Relaxed structures: R-3m CuGaO2(01-12) on Pbam PbZrO3(001)

4 cells of CuGaO2(01-12) on 1 of PbZrO3(001), with [2-1-10] along [100]; the film is strained by −0.7% and −1.2% in the plane and +1.1% along its normal. The learned potential PET-MAD placed the film on the substrate, for up to three pairs of terminations. DFT then relaxed up to 6 Å on each side of the interface, with the rest of the substrate held and the rest of the film rigid, and the same atoms of each slab alone.

The interface (36 Cu, 36 Ga, 144 O, 24 Pb and 24 Zr atoms), relaxed in r2SCAN+rVV10:
264
Lattice="5.8805 0 0 0 11.8044 0 0 0 60.48" pbc="T T F"
Pb 0.816 1.592 7.425
Pb 3.759 4.315 7.424
O 4.185 7.847 7.729
O 1.24 9.854 7.728
Pb 1.85 7.668 7.767
Pb 4.792 10.034 7.761
O 4.606 2.264 7.891
O 1.671 3.641 7.891
O 0.28 0.316 9.318
O 3.228 5.578 9.323
O 0.258 6.092 9.56
O 3.192 11.617 9.556
Zr 4.489 7.271 9.694
Zr 1.544 10.436 9.693
Zr 4.364 1.495 9.828
Zr 1.427 4.406 9.828
O 2.529 8.52 9.834
O 5.467 9.186 9.833
O 2.973 2.888 10.335
O 0.034 3.013 10.333
O 4.71 1.018 11.837
Pb 1.242 1.543 11.815
Pb 4.179 4.365 11.816
O 1.774 4.884 11.838
O 4.12 7.146 11.758
Pb 1.685 7.46 11.826
Pb 4.629 10.252 11.828
O 1.182 10.557 11.757
O 0.182 2.816 13.599
O 3.122 3.086 13.599
O 2.759 8.718 13.599
O 5.699 8.989 13.599
Zr 4.36 1.469 13.865
Zr 1.42 4.433 13.865
Zr 4.46 7.371 13.865
Zr 1.52 10.335 13.865
O 2.94 0 14.045
O 0 5.902 14.045
O 0 0 14.252
O 2.94 5.902 14.252
Pb 1.189 1.45 15.91
O 4.562 1.858 15.91
O 1.622 4.045 15.91
Pb 4.129 4.452 15.91
Pb 1.752 7.352 15.91
O 4.259 7.76 15.91
O 1.319 9.947 15.91
Pb 4.692 10.354 15.91
O 0 0 17.568
O 2.94 5.902 17.568
O 2.94 0 17.775
O 0 5.902 17.775
Zr 4.36 1.469 17.955
Zr 1.42 4.433 17.955
Zr 4.46 7.371 17.955
Zr 1.52 10.335 17.955
O 0.182 2.816 18.22
O 3.122 3.086 18.22
O 2.759 8.718 18.22
O 5.699 8.989 18.22
O 4.705 1.11 20.006
Pb 1.231 1.52 20.006
Pb 4.172 4.382 20.006
O 1.764 4.792 20.006
O 4.116 7.013 20.006
Pb 1.709 7.422 20.006
Pb 4.649 10.284 20.006
O 1.176 10.694 20.006
O 0.182 2.816 21.792
O 3.122 3.086 21.792
O 2.759 8.718 21.792
O 5.699 8.989 21.792
Zr 4.36 1.469 22.058
Zr 1.42 4.433 22.058
Zr 4.46 7.371 22.058
Zr 1.52 10.335 22.058
O 2.94 0 22.238
O 0 5.902 22.238
O 0 0 22.445
O 2.94 5.902 22.445
Pb 1.189 1.45 24.103
O 4.562 1.858 24.103
O 1.622 4.045 24.103
Pb 4.129 4.452 24.103
Pb 1.752 7.352 24.103
O 4.259 7.76 24.103
O 1.319 9.947 24.103
Pb 4.692 10.354 24.103
O 0 0 25.761
O 2.94 5.902 25.761
O 5.878 5.901 25.884
O 2.943 11.803 25.883
Zr 4.364 1.447 26.144
Zr 1.411 4.442 26.144
Zr 4.456 7.349 26.144
Zr 1.527 10.345 26.145
O 0.123 2.85 26.465
O 3.062 3.033 26.46
O 2.82 8.754 26.468
O 5.76 8.934 26.461
O 4.537 1.062 28.231
Pb 1.348 1.579 28.229
Pb 4.245 4.263 28.235
O 1.669 4.888 28.17
O 4.287 6.965 28.231
Pb 1.59 7.483 28.23
Pb 4.566 10.162 28.235
O 1.28 10.793 28.169
O 0.036 2.93 29.775
O 2.966 2.961 29.784
O 2.907 8.833 29.774
O 5.856 8.864 29.781
Zr 1.438 4.389 30.133
Zr 1.497 10.293 30.132
Zr 4.402 1.42 30.183
Zr 4.418 7.321 30.183
O 2.924 0.039 30.644
O 0.023 5.943 30.643
O 0.006 0.048 30.674
O 2.942 5.949 30.674
O 1.491 4.191 32.227
O 1.458 10.093 32.227
O 4.434 4.231 32.282
O 4.396 10.132 32.282
Ga 2.987 5.405 32.617
Ga 5.869 5.402 32.639
Ga 2.962 11.303 32.638
Ga 5.843 11.308 32.619
Cu 1.484 2.473 32.855
Cu 4.421 2.555 32.893
Cu 1.468 8.374 32.855
Cu 4.409 8.456 32.893
O 1.471 0.681 33.193
O 4.403 0.761 33.173
O 1.479 6.583 33.194
O 4.426 6.662 33.173
O 0.011 4.953 34.623
O 2.954 4.953 34.616
O 2.94 10.855 34.623
O 5.876 10.855 34.617
Ga 1.468 0.224 35.132
Ga 4.411 0.222 35.143
Ga 1.482 6.127 35.132
Ga 4.419 6.124 35.143
Cu 0.012 3.199 35.177
Cu 2.943 3.199 35.172
Cu 0.007 9.101 35.173
Cu 2.938 9.101 35.177
O 0 1.434 35.689
O 2.945 1.433 35.688
O 0.005 7.335 35.688
O 2.952 7.336 35.689
O 1.477 5.642 37.072
O 4.417 5.642 37.073
O 1.474 11.544 37.072
O 4.414 11.544 37.073
Ga 0.005 0.935 37.613
Ga 2.946 0.935 37.613
Cu 1.476 3.886 37.613
Cu 4.416 3.886 37.613
Ga 0.005 6.837 37.613
Ga 2.946 6.837 37.613
Cu 1.476 9.788 37.613
Cu 4.416 9.788 37.613
O 1.476 2.13 38.159
O 4.417 2.13 38.159
O 1.476 8.032 38.159
O 4.417 8.032 38.159
O 0.005 0.464 39.553
O 2.945 0.464 39.553
O 0.005 6.367 39.553
O 2.945 6.367 39.553
Ga 1.475 1.659 40.097
Ga 4.416 1.659 40.097
Cu 0.006 4.61 40.097
Cu 2.946 4.61 40.097
Ga 1.475 7.561 40.097
Ga 4.416 7.561 40.097
Cu 0.006 10.512 40.097
Cu 2.946 10.512 40.097
O 0.006 2.854 40.643
O 2.946 2.854 40.643
O 0.006 8.756 40.643
O 2.946 8.756 40.643
O 1.475 1.188 42.037
O 4.415 1.188 42.037
O 1.475 7.091 42.037
O 4.415 7.091 42.037
Ga 0.005 2.383 42.581
Ga 2.946 2.383 42.581
Cu 1.476 5.334 42.581
Cu 4.416 5.334 42.581
Ga 0.005 8.285 42.581
Ga 2.946 8.285 42.581
Cu 1.476 11.236 42.581
Cu 4.416 11.236 42.581
O 1.476 3.578 43.127
O 4.417 3.578 43.127
O 1.476 9.48 43.127
O 4.417 9.48 43.127
O 0.005 1.912 44.522
O 2.945 1.912 44.522
O 0.005 7.815 44.522
O 2.945 7.815 44.522
Cu 0.006 0.155 45.065
Cu 2.946 0.155 45.065
Ga 1.475 3.107 45.066
Ga 4.416 3.107 45.066
Cu 0.006 6.058 45.065
Cu 2.946 6.058 45.065
Ga 1.475 9.009 45.066
Ga 4.416 9.009 45.066
O 0.006 4.302 45.612
O 2.946 4.302 45.612
O 0.006 10.204 45.612
O 2.946 10.204 45.612
O 1.475 2.636 47.006
O 4.415 2.636 47.006
O 1.475 8.538 47.006
O 4.415 8.538 47.006
Cu 1.476 0.879 47.549
Cu 4.416 0.879 47.549
Ga 0.005 3.831 47.55
Ga 2.946 3.831 47.55
Cu 1.476 6.782 47.549
Cu 4.416 6.782 47.549
Ga 0.005 9.733 47.55
Ga 2.946 9.733 47.55
O 1.476 5.026 48.096
O 4.417 5.026 48.096
O 1.476 10.928 48.096
O 4.417 10.928 48.096
O 0.005 3.331 49.476
O 2.945 3.331 49.476
O 0.005 9.234 49.476
O 2.945 9.234 49.476
Cu 0.007 1.572 49.978
Cu 2.947 1.572 49.978
Ga 1.474 4.502 50.039
Ga 4.415 4.502 50.039
Cu 0.007 7.474 49.978
Cu 2.947 7.474 49.978
Ga 1.474 10.404 50.039
Ga 4.415 10.404 50.039
O 0.005 5.717 50.507
O 2.946 5.717 50.507
O 0.005 11.619 50.507
O 2.946 11.619 50.507
O 1.476 4.083 52.022
O 4.417 4.083 52.022
O 1.476 9.985 52.022
O 4.417 9.985 52.022
Ga 0.006 5.428 52.424
Ga 2.946 5.428 52.424
Ga 0.006 11.33 52.424
Ga 2.946 11.33 52.424
Cu 1.477 2.275 52.451
Cu 4.417 2.275 52.451
Cu 1.477 8.178 52.451
Cu 4.417 8.178 52.451
O 1.476 0.522 53.047
O 4.416 0.522 53.047
O 1.476 6.425 53.047
O 4.416 6.425 53.047

The strained slab of R-3m CuGaO2(01-12) alone (36 Cu, 36 Ga and 72 O atoms), relaxed in r2SCAN+rVV10:
144
Lattice="5.8805 0 0 0 11.8044 0 0 0 34.56" pbc="T T F"
O 1.478 4.237 6.826
O 4.418 4.237 6.826
O 1.478 10.139 6.826
O 4.418 10.139 6.826
Cu 1.478 2.489 7.421
Cu 4.419 2.489 7.421
Ga 0.008 5.239 7.436
Ga 2.948 5.239 7.436
Cu 1.478 8.391 7.421
Cu 4.419 8.391 7.421
Ga 0.008 11.141 7.436
Ga 2.948 11.141 7.436
O 1.478 0.683 7.837
O 4.418 0.683 7.837
O 1.478 6.585 7.837
O 4.418 6.585 7.837
O 0.008 4.946 9.348
O 2.948 4.945 9.347
O 0.008 10.848 9.347
O 2.948 10.848 9.348
Ga 1.478 0.258 9.823
Ga 4.418 0.258 9.823
Ga 1.478 6.16 9.823
Ga 4.418 6.16 9.823
Cu 0.008 3.191 9.883
Cu 2.949 3.191 9.883
Cu 0.008 9.093 9.883
Cu 2.949 9.094 9.883
O 0.008 1.431 10.379
O 2.948 1.431 10.379
O 0.008 7.333 10.379
O 2.948 7.333 10.379
O 1.478 5.642 11.763
O 4.418 5.642 11.763
O 1.478 11.544 11.763
O 4.418 11.544 11.763
Ga 0.008 0.93 12.31
Ga 2.948 0.93 12.31
Cu 1.478 3.881 12.309
Cu 4.419 3.881 12.309
Ga 0.008 6.832 12.31
Ga 2.948 6.832 12.31
Cu 1.478 9.783 12.309
Cu 4.419 9.783 12.309
O 1.479 2.125 12.856
O 4.419 2.125 12.856
O 1.479 8.027 12.856
O 4.419 8.027 12.856
O 0.007 0.459 14.25
O 2.947 0.459 14.25
O 0.007 6.361 14.25
O 2.947 6.361 14.25
Ga 1.478 1.654 14.794
Ga 4.418 1.654 14.794
Cu 0.008 4.604 14.794
Cu 2.949 4.604 14.794
Ga 1.478 7.556 14.794
Ga 4.418 7.556 14.794
Cu 0.008 10.507 14.794
Cu 2.949 10.507 14.794
O 0.009 2.849 15.34
O 2.949 2.849 15.34
O 0.009 8.751 15.34
O 2.949 8.751 15.34
O 1.477 1.183 16.734
O 4.418 1.183 16.734
O 1.477 7.085 16.734
O 4.418 7.085 16.734
Ga 0.008 2.378 17.278
Ga 2.948 2.378 17.278
Cu 1.478 5.329 17.278
Cu 4.419 5.329 17.278
Ga 0.008 8.28 17.278
Ga 2.948 8.28 17.278
Cu 1.478 11.231 17.278
Cu 4.419 11.231 17.278
O 1.479 3.573 17.824
O 4.419 3.573 17.824
O 1.479 9.475 17.824
O 4.419 9.475 17.824
O 0.007 1.907 19.218
O 2.947 1.907 19.218
O 0.007 7.809 19.218
O 2.947 7.809 19.218
Cu 0.008 0.15 19.762
Cu 2.949 0.15 19.762
Ga 1.478 3.102 19.762
Ga 4.418 3.102 19.762
Cu 0.008 6.052 19.762
Cu 2.949 6.052 19.762
Ga 1.478 9.004 19.762
Ga 4.418 9.004 19.762
O 0.009 4.297 20.308
O 2.949 4.297 20.308
O 0.009 10.199 20.308
O 2.949 10.199 20.308
O 1.477 2.631 21.703
O 4.418 2.631 21.703
O 1.477 8.533 21.703
O 4.418 8.533 21.703
Cu 1.478 0.874 22.246
Cu 4.419 0.874 22.246
Ga 0.008 3.826 22.247
Ga 2.948 3.826 22.247
Cu 1.478 6.776 22.246
Cu 4.419 6.776 22.246
Ga 0.008 9.728 22.247
Ga 2.948 9.728 22.247
O 1.479 5.021 22.793
O 4.419 5.021 22.793
O 1.479 10.923 22.793
O 4.419 10.923 22.793
O 0.007 3.326 24.173
O 2.947 3.326 24.173
O 0.007 9.228 24.173
O 2.947 9.228 24.173
Cu 0.009 1.567 24.674
Cu 2.95 1.567 24.674
Ga 1.477 4.497 24.736
Ga 4.417 4.497 24.736
Cu 0.009 7.469 24.674
Cu 2.95 7.469 24.674
Ga 1.477 10.399 24.736
Ga 4.417 10.399 24.736
O 0.008 5.711 25.204
O 2.948 5.711 25.204
O 0.008 11.614 25.204
O 2.948 11.614 25.204
O 1.479 4.077 26.719
O 4.419 4.077 26.719
O 1.479 9.98 26.719
O 4.419 9.98 26.719
Cu 1.479 2.27 27.148
Cu 4.419 2.27 27.148
Ga 0.008 5.423 27.121
Ga 2.948 5.423 27.121
Cu 1.479 8.172 27.148
Cu 4.419 8.172 27.148
Ga 0.008 11.325 27.121
Ga 2.948 11.325 27.121
O 1.478 0.517 27.743
O 4.418 0.517 27.743
O 1.478 6.42 27.743
O 4.418 6.42 27.743

The interface (36 Cu, 36 Ga, 144 O, 24 Pb and 24 Zr atoms), relaxed in r2SCAN+rVV10:
264
Lattice="5.8805 0 0 0 11.8044 0 0 0 60.48" pbc="T T F"
Pb 1.123 1.361 7.532
Pb 4.069 4.543 7.54
Pb 1.805 7.257 7.547
Pb 4.75 10.448 7.546
O 4.814 0.945 7.67
O 1.878 4.953 7.671
O 3.997 6.843 7.673
O 1.06 10.867 7.672
O 5.556 9.095 9.347
O 0.334 2.697 9.352
O 3.272 3.201 9.351
O 2.614 8.608 9.352
Zr 4.384 1.483 9.637
Zr 1.443 4.419 9.638
Zr 4.435 7.383 9.636
Zr 1.496 10.324 9.637
O 5.875 5.896 9.705
O 2.944 11.802 9.708
O 2.935 5.903 10.175
O 5.878 11.8 10.177
Pb 1.174 1.439 11.712
O 4.551 1.85 11.7
O 1.608 4.05 11.7
Pb 4.113 4.468 11.712
Pb 1.763 7.347 11.714
O 4.275 7.749 11.699
O 1.337 9.956 11.7
Pb 4.701 10.369 11.714
O 0 0 13.364
O 2.94 5.902 13.364
O 2.94 0 13.571
O 0 5.902 13.571
Zr 4.36 1.469 13.751
Zr 1.42 4.433 13.751
Zr 4.46 7.371 13.751
Zr 1.52 10.335 13.751
O 0.182 2.816 14.016
O 3.122 3.086 14.016
O 2.759 8.718 14.016
O 5.699 8.989 14.016
O 4.705 1.11 15.802
Pb 1.231 1.52 15.802
Pb 4.172 4.382 15.802
O 1.764 4.792 15.802
O 4.116 7.013 15.802
Pb 1.709 7.422 15.802
Pb 4.649 10.284 15.802
O 1.176 10.694 15.802
O 0.182 2.816 17.588
O 3.122 3.086 17.588
O 2.759 8.718 17.588
O 5.699 8.989 17.588
Zr 4.36 1.469 17.854
Zr 1.42 4.433 17.854
Zr 4.46 7.371 17.854
Zr 1.52 10.335 17.854
O 2.94 0 18.034
O 0 5.902 18.034
O 0 0 18.241
O 2.94 5.902 18.241
Pb 1.189 1.45 19.899
O 4.562 1.858 19.899
O 1.622 4.045 19.899
Pb 4.129 4.452 19.899
Pb 1.752 7.352 19.899
O 4.259 7.76 19.899
O 1.319 9.947 19.899
Pb 4.692 10.354 19.899
O 0 0 21.557
O 2.94 5.902 21.557
O 2.94 0 21.764
O 0 5.902 21.764
Zr 4.36 1.469 21.944
Zr 1.42 4.433 21.944
Zr 4.46 7.371 21.944
Zr 1.52 10.335 21.944
O 0.182 2.816 22.209
O 3.122 3.086 22.209
O 2.759 8.718 22.209
O 5.699 8.989 22.209
O 4.705 1.11 23.995
Pb 1.231 1.52 23.995
Pb 4.172 4.382 23.995
O 1.764 4.792 23.995
O 4.116 7.013 23.995
Pb 1.709 7.422 23.995
Pb 4.649 10.284 23.995
O 1.176 10.694 23.995
O 0.143 2.857 25.713
O 3.079 3.051 25.741
O 2.798 8.76 25.714
O 5.743 8.952 25.741
Zr 4.382 1.49 26.041
Zr 1.448 4.405 26.043
Zr 4.439 7.392 26.041
Zr 1.493 10.307 26.043
O 5.863 5.883 26.297
O 2.958 11.786 26.296
O 0.015 0.004 26.459
O 2.925 5.907 26.459
Pb 1.319 1.304 28.128
O 4.53 1.952 28.062
O 1.487 4.009 28.124
Pb 4.358 4.549 28.121
Pb 1.623 7.206 28.126
O 4.294 7.854 28.062
O 1.454 9.91 28.124
Pb 4.467 10.452 28.12
O 5.872 0.003 29.671
O 0 5.897 29.656
O 2.95 5.907 29.671
O 2.943 11.8 29.655
Zr 4.354 1.448 30.024
Zr 4.467 7.35 30.024
Zr 1.45 4.372 30.074
Zr 1.492 10.274 30.073
O 5.867 8.904 30.549
O 0.001 2.989 30.556
O 2.959 3.003 30.55
O 2.945 8.893 30.556
O 4.423 1.241 32.12
O 4.404 7.143 32.12
O 1.489 1.28 32.178
O 1.458 7.182 32.179
Ga 0.04 2.449 32.512
Ga 2.922 2.457 32.532
Ga 0.024 8.359 32.532
Ga 2.906 8.352 32.512
Cu 4.411 5.424 32.749
Cu 4.417 11.327 32.749
Cu 1.468 5.504 32.788
Cu 1.479 11.406 32.787
O 4.418 3.633 33.089
O 1.479 3.709 33.072
O 4.408 9.535 33.089
O 1.468 9.611 33.072
O 0.012 2 34.507
O 2.945 2 34.512
O 0.002 7.902 34.512
O 2.935 7.902 34.506
Ga 1.476 3.171 35.042
Ga 4.418 3.172 35.027
Ga 1.471 9.073 35.042
Ga 4.409 9.074 35.027
Cu 0.001 0.248 35.068
Cu 2.95 0.248 35.07
Cu 5.879 6.149 35.07
Cu 2.946 6.15 35.068
O 0.007 4.384 35.582
O 2.944 4.385 35.581
O 0.003 10.288 35.581
O 2.94 10.287 35.582
O 1.474 2.687 36.973
O 4.415 2.687 36.969
O 1.473 8.589 36.974
O 4.413 8.589 36.969
Cu 1.474 0.931 37.508
Cu 4.414 0.931 37.508
Ga 0.004 3.883 37.509
Ga 2.944 3.883 37.509
Cu 1.474 6.833 37.508
Cu 4.414 6.833 37.508
Ga 0.004 9.785 37.509
Ga 2.944 9.785 37.509
O 1.474 5.078 38.055
O 4.415 5.078 38.055
O 1.474 10.98 38.055
O 4.415 10.98 38.055
O 0.003 3.412 39.449
O 2.943 3.412 39.449
O 0.003 9.314 39.449
O 2.943 9.314 39.449
Cu 0.004 1.655 39.993
Cu 2.944 1.655 39.993
Ga 1.474 4.606 39.993
Ga 4.414 4.606 39.993
Cu 0.004 7.557 39.993
Cu 2.944 7.557 39.993
Ga 1.474 10.509 39.993
Ga 4.414 10.509 39.993
O 0.004 5.802 40.539
O 2.945 5.802 40.539
O 0.004 11.704 40.539
O 2.945 11.704 40.539
O 1.473 4.136 41.933
O 4.413 4.136 41.933
O 1.473 10.038 41.933
O 4.413 10.038 41.933
Cu 1.474 2.379 42.477
Cu 4.414 2.379 42.477
Ga 0.004 5.33 42.477
Ga 2.944 5.33 42.477
Cu 1.474 8.281 42.477
Cu 4.414 8.281 42.477
Ga 0.004 11.232 42.477
Ga 2.944 11.232 42.477
O 1.474 0.623 43.023
O 4.415 0.623 43.023
O 1.474 6.526 43.023
O 4.415 6.526 43.023
O 0.003 4.86 44.417
O 2.943 4.86 44.417
O 0.003 10.762 44.417
O 2.943 10.762 44.417
Ga 1.474 0.152 44.961
Ga 4.414 0.152 44.961
Cu 0.004 3.103 44.961
Cu 2.944 3.103 44.961
Ga 1.474 6.054 44.961
Ga 4.414 6.054 44.961
Cu 0.004 9.005 44.961
Cu 2.944 9.005 44.961
O 0.004 1.347 45.507
O 2.945 1.347 45.507
O 0.004 7.25 45.507
O 2.945 7.25 45.507
O 1.473 5.584 46.901
O 4.413 5.584 46.901
O 1.473 11.486 46.901
O 4.413 11.486 46.901
Ga 0.004 0.876 47.446
Ga 2.944 0.876 47.446
Cu 1.474 3.827 47.445
Cu 4.414 3.827 47.445
Ga 0.004 6.778 47.446
Ga 2.944 6.778 47.446
Cu 1.474 9.729 47.445
Cu 4.414 9.729 47.445
O 1.474 2.071 47.992
O 4.415 2.071 47.992
O 1.474 7.973 47.992
O 4.415 7.973 47.992
O 0.003 0.377 49.372
O 2.943 0.377 49.372
O 0.003 6.279 49.372
O 2.943 6.279 49.372
Ga 1.473 1.548 49.935
Ga 4.413 1.548 49.935
Cu 0.005 4.519 49.873
Cu 2.945 4.519 49.873
Ga 1.473 7.45 49.935
Ga 4.413 7.45 49.935
Cu 0.005 10.421 49.873
Cu 2.945 10.421 49.873
O 0.004 2.762 50.403
O 2.944 2.762 50.403
O 0.004 8.664 50.403
O 2.944 8.664 50.403
O 1.474 1.128 51.918
O 4.415 1.128 51.918
O 1.474 7.03 51.918
O 4.415 7.03 51.918
Ga 0.004 2.474 52.319
Ga 2.944 2.474 52.319
Cu 1.475 5.223 52.347
Cu 4.415 5.223 52.347
Ga 0.004 8.376 52.319
Ga 2.944 8.376 52.319
Cu 1.475 11.125 52.347
Cu 4.415 11.125 52.347
O 1.474 3.47 52.942
O 4.414 3.47 52.942
O 1.474 9.372 52.942
O 4.414 9.372 52.942

The interface (36 Cu, 36 Ga, 144 O, 24 Pb and 24 Zr atoms), relaxed in r2SCAN+rVV10:
264
Lattice="5.8805 0 0 0 11.8044 0 0 0 60.48" pbc="T T F"
O 0.055 2.835 7.521
O 2.994 3.064 7.522
O 2.888 8.742 7.519
O 5.832 8.959 7.509
O 2.938 0.002 7.795
Zr 4.312 1.585 7.822
Zr 1.372 4.317 7.824
O 5.872 5.895 7.801
Zr 4.505 7.492 7.822
Zr 1.564 10.216 7.825
O 2.937 5.903 8.105
O 0.001 11.802 8.105
Pb 1.255 1.322 9.621
Pb 4.201 4.589 9.617
Pb 1.68 7.224 9.629
Pb 4.617 10.495 9.636
O 4.401 1.775 9.762
O 1.453 4.12 9.763
O 4.426 7.681 9.763
O 1.484 10.019 9.764
O 0.002 0 11.36
O 2.937 5.905 11.357
O 5.878 5.901 11.698
O 2.945 11.802 11.696
Zr 4.368 1.481 11.839
Zr 1.427 4.426 11.838
Zr 4.452 7.381 11.838
Zr 1.513 10.328 11.838
O 0.182 2.816 12.095
O 3.122 3.086 12.095
O 2.759 8.718 12.095
O 5.699 8.989 12.095
O 4.705 1.11 13.881
Pb 1.231 1.52 13.881
Pb 4.172 4.382 13.881
O 1.764 4.792 13.881
O 4.116 7.013 13.881
Pb 1.709 7.422 13.881
Pb 4.649 10.284 13.881
O 1.176 10.694 13.881
O 0.182 2.816 15.667
O 3.122 3.086 15.667
O 2.759 8.718 15.667
O 5.699 8.989 15.667
Zr 4.36 1.469 15.932
Zr 1.42 4.433 15.932
Zr 4.46 7.371 15.932
Zr 1.52 10.335 15.932
O 2.94 0 16.113
O 0 5.902 16.113
O 0 0 16.32
O 2.94 5.902 16.32
Pb 1.189 1.45 17.978
O 4.562 1.858 17.978
O 1.622 4.045 17.978
Pb 4.129 4.452 17.978
Pb 1.752 7.352 17.978
O 4.259 7.76 17.978
O 1.319 9.947 17.978
Pb 4.692 10.354 17.978
O 0 0 19.636
O 2.94 5.902 19.636
O 2.94 0 19.843
O 0 5.902 19.843
Zr 4.36 1.469 20.023
Zr 1.42 4.433 20.023
Zr 4.46 7.371 20.023
Zr 1.52 10.335 20.023
O 0.182 2.816 20.288
O 3.122 3.086 20.288
O 2.759 8.718 20.288
O 5.699 8.989 20.288
O 4.705 1.11 22.074
Pb 1.231 1.52 22.074
Pb 4.172 4.382 22.074
O 1.764 4.792 22.074
O 4.116 7.013 22.074
Pb 1.709 7.422 22.074
Pb 4.649 10.284 22.074
O 1.176 10.694 22.074
O 0.182 2.816 23.86
O 3.122 3.086 23.86
O 2.759 8.718 23.86
O 5.699 8.989 23.86
Zr 4.36 1.469 24.125
Zr 1.42 4.433 24.125
Zr 4.46 7.371 24.125
Zr 1.52 10.335 24.125
O 2.94 0 24.306
O 0 5.902 24.306
O 0 0 24.513
O 2.94 5.902 24.513
Pb 1.156 1.458 26.131
Pb 4.106 4.494 26.105
O 4.599 1.813 26.161
O 1.589 4.097 26.189
Pb 1.774 7.471 26.198
O 4.219 7.709 26.176
O 1.363 9.944 26.184
Pb 4.715 10.36 26.196
O 0.149 0.058 27.822
O 3.106 5.703 27.946
O 0.118 6.035 28.13
O 3.146 11.594 28.133
Zr 4.346 1.517 28.229
Zr 1.383 4.43 28.235
Zr 4.473 7.426 28.268
Zr 1.531 10.335 28.29
O 2.638 8.605 28.364
O 5.585 9.157 28.396
O 0.053 2.929 28.457
O 2.973 2.974 28.476
Pb 4.094 4.623 29.954
Pb 4.594 10.532 30.036
O 4.812 0.982 30.127
O 4.015 6.961 30.163
Pb 1.151 1.484 30.257
Pb 1.744 7.332 30.299
O 1.737 4.79 30.405
O 1.216 10.652 30.392
O 0.117 2.937 32.071
O 3.054 2.956 32.082
O 2.824 8.842 32.107
O 5.768 8.856 32.112
Ga 1.571 4.194 32.315
Ga 1.369 10.09 32.323
Cu 3.029 1.22 32.692
Cu 5.781 7.117 32.707
Cu 5.858 1.246 32.842
Ga 4.512 3.931 32.753
Ga 4.31 9.829 32.779
Cu 2.977 7.146 32.85
O 0.03 5.305 33.045
O 3.028 5.316 33.093
O 2.909 11.217 33.055
O 5.799 11.223 33.1
O 1.511 3.669 34.501
O 1.432 9.573 34.515
O 4.466 3.623 34.613
O 4.358 9.53 34.634
Ga 0.071 4.84 35.046
Ga 2.946 4.83 35.044
Cu 1.483 1.922 35.053
Cu 4.428 1.868 35.13
Cu 1.459 7.822 35.057
Cu 4.397 7.769 35.137
Ga 2.87 10.748 35.051
Ga 5.879 10.736 35.05
O 4.387 0.108 35.596
O 1.448 0.165 35.604
O 4.437 6.006 35.594
O 1.494 6.061 35.599
O 0.018 4.346 36.99
O 2.945 4.345 36.987
O 2.925 10.25 36.994
O 5.879 10.249 36.992
Cu 0.002 2.588 37.529
Cu 2.942 2.588 37.529
Ga 1.472 5.539 37.529
Ga 4.412 5.539 37.529
Cu 0.002 8.49 37.529
Cu 2.942 8.49 37.529
Ga 1.472 11.441 37.529
Ga 4.412 11.441 37.529
O 0.002 0.832 38.076
O 2.943 0.832 38.076
O 0.002 6.734 38.076
O 2.943 6.734 38.076
O 1.471 5.069 39.47
O 4.411 5.069 39.47
O 1.471 10.971 39.47
O 4.411 10.971 39.47
Ga 0.001 0.361 40.014
Ga 2.942 0.361 40.014
Cu 1.472 3.312 40.013
Cu 4.412 3.312 40.013
Ga 0.001 6.263 40.014
Ga 2.942 6.263 40.014
Cu 1.472 9.214 40.013
Cu 4.412 9.214 40.013
O 1.472 1.556 40.56
O 4.413 1.556 40.56
O 1.472 7.458 40.56
O 4.413 7.458 40.56
O 0.001 5.793 41.954
O 2.941 5.793 41.954
O 0.001 11.695 41.954
O 2.941 11.695 41.954
Ga 1.472 1.085 42.498
Ga 4.412 1.085 42.498
Cu 0.002 4.036 42.498
Cu 2.942 4.036 42.498
Ga 1.472 6.987 42.498
Ga 4.412 6.987 42.498
Cu 0.002 9.938 42.498
Cu 2.942 9.938 42.498
O 0.002 2.28 43.044
O 2.943 2.28 43.044
O 0.002 8.182 43.044
O 2.943 8.182 43.044
O 1.471 0.614 44.438
O 4.411 0.614 44.438
O 1.471 6.516 44.438
O 4.411 6.516 44.438
Ga 0.001 1.809 44.982
Ga 2.942 1.809 44.982
Cu 1.472 4.76 44.982
Cu 4.412 4.76 44.982
Ga 0.001 7.711 44.982
Ga 2.942 7.711 44.982
Cu 1.472 10.662 44.982
Cu 4.412 10.662 44.982
O 1.472 3.004 45.528
O 4.413 3.004 45.528
O 1.472 8.906 45.528
O 4.413 8.906 45.528
O 0.001 1.338 46.922
O 2.941 1.338 46.922
O 0.001 7.24 46.922
O 2.941 7.24 46.922
Ga 1.472 2.533 47.466
Ga 4.412 2.533 47.466
Cu 0.002 5.484 47.466
Cu 2.942 5.484 47.466
Ga 1.472 8.435 47.466
Ga 4.412 8.435 47.466
Cu 0.002 11.386 47.466
Cu 2.942 11.386 47.466
O 0.002 3.728 48.012
O 2.943 3.728 48.012
O 0.002 9.63 48.012
O 2.943 9.63 48.012
O 1.471 2.033 49.392
O 4.411 2.033 49.392
O 1.471 7.936 49.392
O 4.411 7.936 49.392
Cu 1.473 0.274 49.894
Cu 4.413 0.274 49.894
Cu 1.473 6.176 49.894
Cu 4.413 6.176 49.894
Ga 0 3.204 49.956
Ga 2.941 3.204 49.956
Ga 0 9.106 49.956
Ga 2.941 9.106 49.956
O 1.472 4.418 50.423
O 4.412 4.418 50.423
O 1.472 10.321 50.423
O 4.412 10.321 50.423
O 0.002 2.785 51.938
O 2.943 2.785 51.938
O 0.002 8.687 51.938
O 2.943 8.687 51.938
Ga 1.472 4.13 52.34
Ga 4.412 4.13 52.34
Ga 1.472 10.032 52.34
Ga 4.412 10.032 52.34
Cu 0.003 0.977 52.367
Cu 2.943 0.977 52.367
Cu 0.003 6.88 52.367
Cu 2.943 6.88 52.367
O 0.002 5.127 52.963
O 2.942 5.127 52.963
O 0.002 11.029 52.963
O 2.942 11.029 52.963
